Relaxed surfaces of CoTe3 (Im-3)

Miller indices refer to the conventional cell with roughly a = 9.3 Å. A slab's termination, or an adsorbate's site, needn't be the most stable one. Unless it was free, the lattice is the bulk crystal's, which may come from another functional.

A (100) slab with CO2H added as an adsorbate (CCo8HO2Te24, net moment 8.5 μB), relaxed in r2SCAN with the first 18 atoms held:
36
Lattice="9.4828 0 0 0 9.4828 0 0 0 23.7428" pbc="T T F"
Te 6.087 1.38 6.289
Te 6.087 8.103 6.289
Te 0.086 3.295 7.189
Te 0.086 6.188 7.189
Te 3.356 4.741 7.498
Te 6.258 4.741 7.505
Te 1.542 0 7.971
Co 7.286 2.398 8.324
Co 7.286 7.085 8.324
Co 2.354 2.533 8.433
Co 2.354 6.95 8.433
Te 8.389 0 8.968
Te 4.803 1.642 9.107
Te 4.803 7.841 9.107
Te 7.988 3.18 10.57
Te 7.988 6.303 10.57
Te 1.494 3.18 10.672
Te 1.494 6.303 10.672
Te 1.218 9.461 12.037
Te 4.64 1.586 12.086
Te 4.725 7.957 12.131
Co 7.122 7.056 12.737
Co 2.233 2.353 12.895
Co 7.108 2.489 12.909
Co 2.246 7.149 12.913
Te 8.131 9.424 13.267
Te 6.142 4.919 13.626
Te 3.282 4.79 13.71
Te 0.016 3.352 14.028
Te 9.407 6.254 13.993
O 6.512 2.189 14.842
O 6.17 9.45 14.882
Te 2.605 1.366 15.173
Te 2.786 8.143 15.159
C 6.145 1.109 15.387
H 5.777 1.206 16.422
